Relaxed structures: amorphous As40Te50Se10

A learned potential made each cell by melting and quenching, and DFT then relaxed it at 0 K.

A cell of the glass, with its volume free (40 As, 10 Se and 50 Te atoms), relaxed in r2SCAN+rVV10:
100
Lattice="14.8014 0 0 0 14.8014 0 0 0 14.8014" pbc="T T T"
As 7.085 1.424 0.135
Te 4.576 9.368 0.225
Te 11.302 10.193 0.245
Te 4.101 6.144 0.452
Te 4.591 12.119 0.497
Te 12.801 4.355 0.94
As 13.134 8.37 0.873
As 2.194 12.866 1.222
Te 8.38 14.175 1.218
Te 9.031 8.97 1.303
Te 3.025 1.166 1.442
Te 10.588 6.489 1.58
As 1.92 3.544 1.771
As 14.408 10.158 2.173
As 13.044 2.096 2.284
Te 8.311 4.99 2.525
Te 5.703 3.218 2.747
As 3.758 4.92 2.766
Se 13.107 13.233 3.205
Te 0.35 6.259 3.28
Se 6.172 7.466 3.293
Te 1.523 8.828 3.371
Te 10.742 1.781 3.538
As 1.946 11.916 3.482
Se 14.515 2.963 4.047
As 5.1 0.199 4.161
Te 12.224 9.478 4.201
As 8.317 6.982 4.352
As 0.384 13.644 4.396
As 5.119 9.219 4.576
Se 11.39 5.046 4.791
Te 7.399 10.427 4.811
As 3.609 2.067 4.903
As 12.218 12.015 5.089
Te 3.816 12.846 5.102
Te 8.88 14.195 5.445
Te 1.672 5.774 5.68
As 11.088 2.909 5.856
As 5.188 3.692 5.962
Te 13.574 2.007 6.174
Se 7.249 2.465 6.248
As 10.801 8.504 6.217
As 14.459 12.016 6.178
As 6.485 0.193 6.336
Se 7.53 6.116 6.488
As 12.176 6.457 6.596
Te 2.398 0.855 6.922
As 0.503 7.762 6.927
As 9.268 12.04 6.882
Te 4.771 8.051 6.998
As 6.785 11.763 6.985
Te 2.478 9.543 7.46
Te 12.312 9.824 7.93
Te 13.847 13.832 7.958
As 8.877 7.25 8.248
Se 4.461 3.879 8.306
As 10.635 5.42 8.264
As 2.225 3.021 8.406
Te 6.652 9.716 8.68
Te 3.736 13.066 8.762
As 9.967 12.991 9.103
Te 8.184 0.037 9.325
Te 1.041 6.764 9.313
Te 14.101 4.617 9.401
Te 7.063 6.145 9.925
As 4.606 0.466 9.962
As 12.084 6.201 10.084
As 13.297 12.348 10.094
Te 9.519 2.477 10.271
Te 10.893 9.036 10.291
Te 8.847 11.022 10.521
Te 12.608 1.161 10.569
Te 0.453 10.711 10.58
As 4.044 11.205 10.594
Te 2.42 1.716 10.717
Te 6.913 2.86 11.294
Se 4.124 7.292 11.59
As 14.233 14.113 11.559
As 6.422 7.964 11.747
Te 6.073 12.185 11.877
Te 10.68 5.051 12.022
Te 2.141 12.356 12.089
As 4.926 14.498 12.32
As 7.258 0.598 12.574
As 10.572 14.35 12.704
Te 0.895 5.246 12.764
Te 9.815 7.691 12.848
As 2.895 8.915 12.978
Te 12.779 2.638 13.097
Se 14.03 8.452 13.449
Te 5.495 4.318 13.65
Te 12.808 13.249 13.623
Te 7.344 6.557 13.911
Se 9.094 12.833 13.965
As 2.359 3.466 14.119
As 1.297 7.338 14.282
Te 0.787 1.294 14.44
As 11.046 1.172 14.56
Te 9.143 3.039 14.572
Te 0.801 11.038 14.737

A cell of the glass, with its volume free (40 As, 10 Se and 50 Te atoms), relaxed in r2SCAN+rVV10:
100
Lattice="14.75 0 0 0 14.75 0 0 0 14.75" pbc="T T T"
Se 3.642 0.394 0.01
As 0.627 4.365 0.161
As 12.925 1.86 0.257
Te 5.022 3.816 0.366
As 1.525 0.879 1.029
Se 6.285 11.081 1.167
Te 5.683 7.254 1.414
As 13.315 4.007 1.494
Te 9.301 5.452 1.808
Te 10.091 11.272 1.834
Se 1.857 7.128 1.902
As 3.584 8.808 1.945
Te 13.402 0.088 2.236
Te 8.107 3.047 2.519
Te 2.201 2.844 2.694
Te 13.882 11.463 2.722
As 8.928 13.533 2.678
Te 13.529 8.739 2.964
Te 2.878 12.198 3.276
As 14.458 3.155 3.549
Te 10.994 0.249 3.572
Te 9.213 9.174 3.692
As 10.751 5.781 3.977
Te 5.631 1.301 4.39
As 1.609 6.944 4.38
As 3.509 5.303 4.507
Se 14.466 5.419 4.458
Te 3.831 9.19 4.582
As 4.933 13.161 4.642
As 6.621 11.281 4.685
As 11.646 8.725 4.764
Te 10.872 3.373 4.947
Te 0.763 13.128 4.942
Te 6.567 3.951 5.037
As 8.611 12.764 5.01
Se 5.097 7.021 5.196
Te 8.721 6.668 5.475
Te 11.954 11.084 5.818
Te 7.676 0.25 6.027
Te 2.34 0.382 6.278
Se 3.171 3.985 6.548
Te 14.096 2.125 6.637
Te 6.462 10.783 7.232
Te 4.321 12.966 7.175
Te 11.903 4.544 7.258
As 1.031 4.711 7.375
Se 1.997 6.977 7.444
As 9.934 10.275 7.366
Te 1.495 10.375 7.377
As 14.714 8.25 7.558
Te 13.451 13.441 7.658
Te 7.137 3.618 7.814
As 9.707 6.02 7.819
Te 11.065 8.193 8.592
As 5.685 5.641 8.696
As 1.781 0.015 8.841
Te 10.305 1.143 8.837
Te 8.73 13.618 8.807
As 14.198 0.907 8.894
As 10.658 11.763 9.236
As 0.285 11.884 9.191
Se 7.422 7.213 9.501
Te 4.055 8.808 9.551
Te 3.152 2.027 9.777
As 1.173 3.777 9.791
Te 13.202 6.167 10.014
As 0.087 8.199 10.011
Te 13.192 10.273 10.181
As 5.107 4.498 10.868
Te 3.913 12.819 10.917
As 2.685 10.457 11.076
Se 9.334 10.918 11.102
As 6.101 8.401 11.162
Te 12.804 2.861 11.274
As 10.749 1.254 11.414
As 7.194 3.049 11.432
Te 2.193 5.499 11.439
As 11.797 13.716 11.578
Te 9.837 5.462 11.862
As 10.318 8.815 11.976
Te 14.374 13.918 12.018
Te 6.28 12.13 12.213
Se 5.909 1.253 12.35
As 5.957 6.233 12.409
Te 14.137 5.747 12.968
As 11.767 4.301 13.237
As 3.878 2.302 13.281
As 7.837 4.47 13.396
Te 3.545 9.539 13.392
Te 14.508 9.515 13.737
Te 8.544 14.563 13.782
As 0.428 2.081 13.898
Te 8.483 8.429 13.895
Te 11.075 13.44 14.106
As 4.237 6.161 14.219
Te 11.815 8.993 14.211
As 4.686 11.834 14.253
Te 14.492 12.214 14.366
As 8.247 10.99 14.527
Te 9.348 2.347 14.69

A cell of the glass, with its volume free (40 As, 10 Se and 50 Te atoms), relaxed in r2SCAN+rVV10:
100
Lattice="14.7174 0 0 0 14.7174 0 0 0 14.7174" pbc="T T T"
Te 1.076 10.658 0.042
As 14.027 14.117 0.603
Se 1.331 0.773 0.715
As 4.644 10.316 0.896
Te 10.67 12.545 1.084
Te 8.567 1.427 1.165
As 9.424 4.935 1.297
As 13.799 3.764 1.375
Te 5.739 6.622 1.483
Te 8.669 7.387 1.97
Te 14.451 11.939 2.109
Te 6.084 12.11 2.201
Te 2.97 3.641 2.334
Se 12.85 0.534 2.388
As 7.613 3.61 2.376
As 0.674 2.238 2.518
Te 11.505 8.147 2.776
Se 14.059 5.438 3.055
Te 1.725 6.491 3.311
Te 5.033 0.637 3.458
Te 7.004 10.036 3.841
Te 10.576 10.511 3.858
Te 11.092 4.098 3.953
As 5.263 6.755 4.013
Te 0.388 8.915 4.026
As 4.523 9.169 4.044
Te 9.972 0.851 4.334
As 13.655 13.849 4.295
As 2.622 12.517 4.382
As 8.682 3.216 4.616
As 1.297 14.585 4.615
As 3.487 2.386 4.663
Te 8.482 13.318 4.833
Te 7.764 6.951 4.952
As 4.79 13.418 5.216
Te 5.582 3.415 5.92
Te 12.47 11.413 5.853
As 11.699 7.46 6.219
Te 12.955 0.782 6.31
Te 12.01 4.853 6.438
As 14.033 8.445 6.409
As 2.033 11.238 6.381
Te 4.044 9.514 6.594
As 4.21 5.529 6.726
As 0.741 0.31 7.037
Te 0.82 6.334 6.951
Se 4.113 0.066 7.062
As 1.106 2.781 7.181
As 8.989 12.94 7.41
Te 6.318 6.914 7.538
Se 6.906 11.66 7.569
Te 9.713 2.157 7.811
As 7.817 0.278 8.153
Te 8.003 4.513 8.278
Te 13.88 11.349 8.424
Te 3.111 12.689 8.437
Se 10.624 10.072 8.561
Se 2.959 2.756 8.741
As 13.804 2.943 8.7
Te 11.898 7.78 8.865
As 3.193 5.137 9.007
As 8.608 8.905 9.043
Te 14.207 5.548 9.275
As 12.919 13.354 9.745
As 7.338 10.861 9.828
Te 2.156 10.303 9.999
As 10.923 1.401 10.12
As 0.479 14.398 10.052
As 5.44 9.292 10.207
Te 6.216 2.971 10.29
As 5.151 5.329 10.537
Te 8.635 0.086 10.658
Te 14.617 2.04 11.037
Te 10.803 3.849 11.048
Te 5.029 13.137 11
Te 9.094 8.23 11.555
Se 12.974 10.095 11.663
As 4.118 10.726 11.713
Te 3.852 1.875 11.867
As 13.018 12.445 12.087
As 6.492 8.12 12.19
Te 0.986 8.087 12.342
Te 9.728 11.82 12.259
Te 0.888 13.068 12.335
Te 3.719 4.85 12.718
Se 11.713 0.613 12.996
As 8.41 2.376 13.418
As 10.869 2.862 13.502
Te 3.483 7.655 13.46
Te 12.136 7.041 13.601
Te 6.16 13.502 13.57
Te 7.951 4.918 13.812
As 9.767 14.012 13.799
Te 6.662 10.186 13.869
Te 0.565 4.478 14.045
As 12.556 9.599 14.001
Te 5.194 1.37 14.186
As 10.178 10.34 14.396
As 14.614 6.961 14.51
Se 3.253 12.059 14.71

A cell of the glass, with its volume free (40 As, 10 Se and 50 Te atoms), relaxed in r2SCAN+rVV10:
100
Lattice="14.7528 0 0 0 14.7528 0 0 0 14.7528" pbc="T T T"
Te 5.6 13.308 0.022
Te 4.989 6.461 0.119
As 10.132 13.167 0.563
As 4.561 0.866 0.816
Te 1.989 11.716 0.949
Te 14.155 2.439 1.132
Te 8.916 6.242 1.128
As 12.442 12.364 1.127
Te 1.971 8.98 1.171
Te 8.443 10.957 1.643
As 6.679 7.277 1.975
Te 11.725 10.241 2.512
As 1.385 1.705 2.606
Se 6.082 0.72 2.72
As 2.517 5.292 2.718
Te 4.11 12.001 2.735
As 4.674 3.959 3.04
Te 13.539 4.673 3.14
Te 9.604 14.062 3.054
Te 9.123 3.193 3.289
Te 9.751 7.157 3.571
As 3.86 8.646 3.655
Te 14.314 10.241 3.71
Te 11.889 0.598 3.887
As 6.048 5.841 3.946
As 1.076 3.743 4.073
As 4.214 0.275 4.201
As 13.689 12.789 4.324
Se 2.396 6.938 4.508
Te 0.841 14.594 4.574
As 8.317 5.196 4.804
Te 2.855 10.714 4.881
As 11.067 2.866 4.991
Te 8.373 11.669 5.247
Te 3.974 2.757 5.286
Te 6.136 8.305 5.733
Te 13.321 6.232 5.886
As 10.955 11.262 5.866
Te 7.189 2.447 6.137
Te 5.517 13.938 6.25
As 0.757 4.969 6.839
Se 14.719 2.69 6.93
Te 13.917 12.209 6.899
Te 10.186 13.55 7.015
Te 9.755 2.175 7.246
Se 4.006 5.542 7.199
As 3.26 13.088 7.298
Te 10.45 9.138 7.379
Te 7.045 10.398 7.379
Te 3.893 8.051 7.818
Te 13.074 8.481 8.012
Te 12.755 14.375 8.139
As 5.943 2.714 8.48
Te 9.629 5.938 8.507
As 5.956 5.177 8.563
As 12.141 5.405 8.619
Se 3.048 0.252 8.772
Te 4.042 11.372 9.185
Te 8.031 13.645 9.224
As 14.277 2.542 9.301
Se 11.93 3.13 9.445
Se 1.729 7.886 9.461
Te 0.441 5.046 9.607
As 2.881 3.623 9.818
As 1.448 11.671 9.769
Te 7.983 2.498 10.161
Te 13.122 10.557 10.232
As 1.363 14.121 10.244
As 8.358 5.019 10.704
As 10.525 10.607 10.696
Te 4.77 5.024 10.926
Te 5.988 8.626 11.21
Te 10.13 14.329 11.225
Te 6.015 14.646 11.232
Te 9.924 8.119 11.499
As 2.374 7.192 11.705
Te 2.277 2.203 11.921
As 12.054 5.924 12.081
As 3.624 9.286 12.233
Te 7.322 10.866 12.16
As 13.71 12.576 12.2
As 1.257 11.56 12.269
As 4.603 12.665 12.361
Te 10.08 4.244 12.532
As 2.355 13.777 12.539
Te 13.891 3.945 12.557
Se 0.244 7.819 12.643
As 8.05 14.135 12.981
As 10.601 11.218 13.118
Te 14.182 0.13 13.795
Te 11.411 0.623 13.95
As 12.921 10.96 13.888
Te 3.056 3.784 14.022
As 10.078 8.959 14.007
Te 5.805 2.648 14.093
As 14.719 5.899 14.149
Se 8.291 1.365 14.25
Se 12.411 6.565 14.433
As 7.697 9.489 14.408
As 4.29 8.982 14.607

A cell of the glass, with its volume free (40 As, 10 Se and 50 Te atoms), relaxed in r2SCAN+rVV10:
100
Lattice="14.7495 0 0 0 14.7495 0 0 0 14.7495" pbc="T T T"
As 0.804 1.72 0.011
Te 1.049 13.879 0.008
As 10.078 6.198 0.188
Te 12.163 12.226 0.172
As 0.898 10.728 0.675
Se 1.378 6.227 0.811
Te 5.999 9.413 0.964
Te 8.647 10.15 1.007
As 9.132 1.142 1.145
As 13.864 9.058 1.371
As 13.596 14.067 1.462
As 14.518 4.641 1.626
Te 10.862 3.007 1.758
As 3.496 5.734 1.94
Se 2.493 9.656 2.162
Te 5.577 0.771 2.483
Se 3.026 3.466 2.634
Te 12.07 10.603 2.558
Te 12.769 6.34 2.763
Te 7.133 4.776 2.955
Te 5.566 12.754 3.087
Te 9.81 14.3 3.088
As 0.723 8.295 3.164
As 14.516 12.677 3.317
Te 8.118 7.322 3.477
As 0.909 3.756 3.66
Te 1.726 14.462 3.833
Se 3.379 6.729 4.091
As 10.685 1.824 4.191
Te 13.3 1.308 4.359
Se 4.894 9.961 4.544
Te 11.731 4.916 4.919
Te 8.645 11.041 4.867
As 12.782 13.549 4.895
Te 7.975 3.221 5.115
As 1.342 5.724 5.138
As 0.206 9.807 5.126
Te 12.459 8.89 5.268
As 4.441 13.536 5.366
As 5.559 2.334 5.553
As 3.337 11.316 5.804
As 7.297 7.424 5.985
As 4.834 4.622 6.221
As 6.627 9.828 6.204
As 0.991 0.551 6.293
Te 6.78 13.651 6.673
As 11.933 10.927 6.883
Te 9.95 0.387 7.047
Te 2.388 4.175 7.019
Te 13.584 5.164 6.982
Te 14.338 13.226 6.985
Te 1.237 8.336 7.064
Te 9.52 7.84 7.286
As 9.532 10.526 7.257
Te 11.989 2.604 7.479
As 6.044 1.206 7.717
Te 3.003 14.441 7.951
As 3.99 11.035 8.219
Te 4.724 8.485 8.341
As 8.33 1.905 8.444
Te 6.08 4.833 8.523
Se 12.643 9.747 8.873
Te 1.528 10.415 8.939
Se 11.474 13.178 9.172
Se 10.43 5.291 9.308
As 9.095 12.659 9.372
As 6.944 9.184 9.676
Te 0.265 1.821 9.768
Te 4.674 3.004 10.049
As 11.552 3.264 10.02
As 13.905 4.185 10.021
Te 1.803 13.465 10.301
Te 7.809 0.225 10.508
As 12.248 11.389 10.637
Te 6.295 11.423 10.822
Se 1.75 5.657 11.014
As 10.632 6.913 11.081
Te 13.217 7.655 11.156
Te 9.65 11.007 11.328
Te 13.229 0.444 11.413
As 4.033 5.048 11.601
Te 7.458 5.828 11.742
As 6.731 8.415 12.02
Te 9.014 2.002 12.287
As 0.135 4.38 12.327
Te 3.56 14.555 12.266
Te 4.154 8.084 12.449
As 3.422 10.558 12.373
As 2.12 2.13 12.675
As 11.18 5.249 12.897
As 13.447 6.234 13.333
Se 1.198 9.732 13.261
Te 13.115 1.988 13.665
Te 10.022 14.506 13.715
Te 3.873 3.706 13.845
Te 9.979 8.626 13.888
Te 7.264 13.156 14.059
Te 5.82 0.729 14.436
Te 7.663 5.191 14.424
Te 4.576 11.565 14.616

A cell of the glass, with its volume free (40 As, 10 Se and 50 Te atoms), relaxed in r2SCAN+rVV10:
100
Lattice="14.7612 0 0 0 14.7612 0 0 0 14.7612" pbc="T T T"
Te 7.365 6.887 -0.001
As 2.609 1.904 0.217
As 9.009 4.848 0.202
As 11.953 10.791 0.379
As 1.03 4.919 0.629
Te 8.254 10.88 0.591
As 5.503 3.852 0.858
Te 5.069 1.241 0.979
Te 3.794 10.567 0.968
As 12.269 13.23 0.994
Te 10.975 2.026 1.132
Te 0.815 7.551 1.136
Te 8.375 13.519 1.444
Se 10.591 5.706 1.88
As 7.762 3.602 1.987
Se 4.044 4.764 2.648
Te 14.383 13.381 2.55
As 8.937 7.125 2.832
As 13.352 7.443 2.815
Te 12.351 9.853 2.827
Te 10.6 13.456 3.016
Te 0.291 4.277 3.091
As 5.43 10.63 3.073
Te 4.532 8.167 3.326
As 2.635 3.084 3.626
Se 7.395 5.37 3.572
Te 11.363 2.794 3.777
As 3.853 12.352 3.926
As 13.457 1.398 4.531
As 1.894 10.96 4.546
Te 5.81 1.607 4.581
As 6.61 13.804 4.842
As 13.504 12.508 4.902
As 9.992 7.921 4.951
Te 14.602 7.932 5.033
As 3.07 7.708 5.541
Te 9.047 11.368 5.555
As 11.268 5.925 5.723
Se 0.977 12.811 5.782
As 2.578 3.995 6.014
As 7.787 7.458 5.966
Se 12.502 14.438 5.971
Te 6.781 9.896 6.1
Se 4.795 12.837 6.119
Te 13.937 3.318 6.271
Te 5.105 4.633 6.443
Se 2.725 9.857 6.532
Te 8.251 14.515 6.741
Te 12.606 9.762 6.772
Te 9.482 4.487 6.903
As 6.767 1.96 6.997
Te 2.537 1.538 7.097
Te 4.62 7.073 7.635
Te 10.592 11.417 7.918
Te 11.977 7.25 8.041
Te 14.721 6.365 8.254
As 4.93 0.899 8.351
Te 8.662 7.025 8.432
As 13.719 1.745 8.671
Se 10.152 1.776 9.026
As 14.049 12.804 9.032
Te 1.398 2.457 9.531
Te 8.134 9.722 9.54
Te 1.84 13.481 9.47
Se 4.88 2.817 9.817
Te 4.986 11.86 9.888
As 5.577 9.327 10.035
As 2.457 11.002 9.992
Te 12.057 3.24 10.118
As 10.353 14.382 10.135
Se 7.683 13.942 10.297
As 7.846 3.996 10.519
Te 13.918 10.594 10.456
Te 2.488 7.158 10.564
As 14.638 6.983 10.816
Te 13.202 14.557 10.784
Te 5.963 5.801 11.003
Te 9.77 5.486 11.557
Te 10.797 8.804 11.695
Te 14.478 4.491 11.829
As 5.069 1.633 11.924
As 7.799 7.306 12.186
Te 10.821 11.625 12.162
As 2.318 11.151 12.503
As 14.732 11.959 12.587
As 3.323 13.424 12.599
Te 10.343 0.014 12.746
Te 7.415 2.613 12.73
Te 5.475 9.227 12.726
As 7.798 13.914 12.677
As 8.276 11.438 12.762
Te 3.299 3.311 12.872
Te 3.378 7.415 13.236
As 14.47 8.47 13.666
Te 11.951 7.691 13.961
Te 1.364 14.568 14.005
As 13.54 4.618 14.32
Te 13.43 2.024 14.64
Te 4.959 12.829 14.564
As 14.398 10.72 14.696
